Relaxed crystal structures

CsSb(PO4)2 (P-3), relaxed in r2SCAN:
{"group": "P-3", "cell": {"a": 4.851, "c": 9.27}, "sites": [["Cs", "1a", 0, 0, 0], ["Sb", "1b", 0, 0, 0.5], ["P", "2d", "1/3", "2/3", 0.3124], ["O", "2d", "1/3", "2/3", 0.1529], ["O", "6g", 0.0551, 0.3498, 0.3746]]}

CsTa(PO4)2 (P-3), relaxed in r2SCAN:
{"group": "P-3", "cell": {"a": 5.093, "c": 8.961}, "sites": [["Cs", "1a", 0, 0, 0], ["Ta", "1b", 0, 0, 0.5], ["P", "2d", "1/3", "2/3", 0.3054], ["O", "2d", "1/3", "2/3", 0.1405], ["O", "6g", 0.104, 0.3523, 0.3728]]}

CsZnPO4 (P-3), relaxed in r2SCAN:
{"group": "P-3", "cell": {"a": 5.509, "c": 8.842}, "sites": [["Cs", "1a", 0, 0, 0], ["Cs", "1b", 0, 0, 0.5], ["Zn", "2d", "1/3", "2/3", 0.692], ["P", "2d", "1/3", "2/3", 0.2982], ["O", "2d", "1/3", "2/3", 0.4715], ["O", "6g", 0.4046, 0.4463, 0.2384]]}

CsMgPO4 (P-3), relaxed in r2SCAN:
{"group": "P-3", "cell": {"a": 5.608, "c": 8.598}, "sites": [["Cs", "1a", 0, 0, 0], ["Cs", "1b", 0, 0, 0.5], ["Mg", "2d", "1/3", "2/3", 0.6972], ["P", "2d", "1/3", "2/3", 0.2942], ["O", "2d", "1/3", "2/3", 0.473], ["O", "6g", 0.4285, 0.4688, 0.2346]]}

CsMnPO4 (P-3), relaxed in r2SCAN:
{"group": "P-3", "cell": {"a": 5.638, "c": 8.829}, "sites": [["Cs", "1a", 0, 0, 0], ["Cs", "1b", 0, 0, 0.5], ["Mn", "2d", "1/3", "2/3", 0.697], ["P", "2d", "1/3", "2/3", 0.2943], ["O", "2d", "1/3", "2/3", 0.4685], ["O", "6g", 0.3936, 0.4441, 0.2358]]}

CsInP2O7 (P312), relaxed in r2SCAN:
{"group": "P312", "cell": {"a": 5.326, "c": 6.675}, "sites": [["Cs", "1f", "2/3", "1/3", 0.5], ["In", "1a", 0, 0, 0], ["P", "2h", "1/3", "2/3", 0.2575], ["O", "1d", "1/3", "2/3", 0.5], ["O", "6l", 0.2493, 0.3582, 0.2021]]}

CsSbP2O7 (P312), relaxed in r2SCAN:
{"group": "P312", "cell": {"a": 5.489, "c": 6.854}, "sites": [["Cs", "1a", 0, 0, 0], ["Sb", "1d", "1/3", "2/3", 0.5], ["P", "2i", "2/3", "1/3", 0.2358], ["O", "1e", "2/3", "1/3", 0], ["O", "6l", 0.4442, 0.0354, 0.2912]]}

CsSbP2O7 (P1), relaxed in r2SCAN:
{"group": "P1", "cell": {"a": 6.768, "b": 4.733, "c": 6.665, "alpha": 92.98, "beta": 75.87, "gamma": 101.68}, "sites": [["Cs", "1a", 0, 0, 0], ["Sb", "1a", 0.5687, 0.843, 0.6609], ["P", "1a", 0.3428, 0.3115, 0.4359], ["P", "1a", 0.921, 0.4139, 0.4771], ["O", "1a", 0.7962, 0.5711, -0.345], ["O", "1a", 0.3376, 0.1851, 0.2311], ["O", "1a", 0.9781, 0.5332, 0.2664], ["O", "1a", 0.4993, 0.6083, 0.4233], ["O", "1a", 1.1228, 0.3958, 0.5605], ["O", "1a", 0.8063, 0.0901, 0.4743], ["O", "1a", 0.3803, 0.1275, 0.6021]]}

CsSnPO4 (P-3), relaxed in r2SCAN:
{"group": "P-3", "cell": {"a": 5.989, "c": 8.438}, "sites": [["Cs", "1a", 0, 0, 0], ["Cs", "1b", 0, 0, 0.5], ["Sn", "2d", "1/3", "2/3", 0.757], ["P", "2d", "1/3", "2/3", 0.3269], ["O", "2d", "1/3", "2/3", 0.511], ["O", "6g", 0.3332, 0.4231, 0.267]]}

CsSnPO4 (P-1), relaxed in r2SCAN:
{"group": "P-1", "cell": {"a": 7.832, "b": 7.665, "c": 8.347, "alpha": 97.79, "beta": 79.53, "gamma": 143.32}, "sites": [["Cs", "1a", 0, 0, 0], ["Cs", "1b", 0, 0, 0.5], ["Sn", "2i", 0.2273, 0.662, 0.7509], ["P", "2i", 0.4066, 0.7043, 0.335], ["O", "2i", 0.3548, 0.6343, 0.518], ["O", "2i", 0.3937, 0.52, 0.2293], ["O", "2i", 0.7144, 1.0364, 0.3075], ["O", "2i", 0.1977, 0.6785, 0.3024]]}

CsNiPO4 (P-1), relaxed in r2SCAN:
{"group": "P-1", "cell": {"a": 5.569, "b": 5.687, "c": 8.7, "alpha": 89.44, "beta": 90.11, "gamma": 122.67}, "sites": [["Cs", "1a", 0, 0, 0], ["Cs", "1b", 0, 0, 0.5], ["Ni", "2i", 0.3379, 0.6639, 0.6999], ["P", "2i", 0.3434, 0.6753, 0.3013], ["O", "2i", 0.3338, 0.6651, 0.4766], ["O", "2i", 0.4201, 0.469, 0.2398], ["O", "2i", 0.5776, 0.9702, 0.2432], ["O", "2i", 0.0526, 0.5998, 0.2358]]}

CsCdPO4 (P-3), relaxed in r2SCAN:
{"group": "P-3", "cell": {"a": 5.684, "c": 9.158}, "sites": [["Cs", "1a", 0, 0, 0], ["Cs", "1b", 0, 0, 0.5], ["Cd", "2d", "1/3", "2/3", 0.1991], ["P", "2d", "1/3", "2/3", 0.7936], ["O", "2d", "1/3", "2/3", 0.961], ["O", "6g", 0.0675, 0.422, 0.7358]]}

CsBePO4 (P-3m1), relaxed in r2SCAN:
{"group": "P-3m1", "cell": {"a": 5.208, "c": 8.345}, "sites": [["Cs", "1a", 0, 0, 0], ["Cs", "1b", 0, 0, 0.5], ["Be", "2d", "1/3", "2/3", 0.1871], ["P", "2d", "1/3", "2/3", 0.8092], ["O", "2d", "1/3", "2/3", 0.9926], ["O", "6i", 0.4943, 0.5057, 0.7474]]}

CsTiO(PO4) (P-3), relaxed in r2SCAN:
{"group": "P-3", "cell": {"a": 5.593, "c": 10.004}, "sites": [["Cs", "1a", 0, 0, 0], ["Cs", "1b", 0, 0, 0.5], ["Ti", "2d", "1/3", "2/3", 0.7387], ["P", "2d", "1/3", "2/3", 0.3483], ["O", "2d", "1/3", "2/3", 0.4985], ["O", "2d", "1/3", "2/3", 0.903], ["O", "6g", 0.3981, 0.448, 0.2908]]}
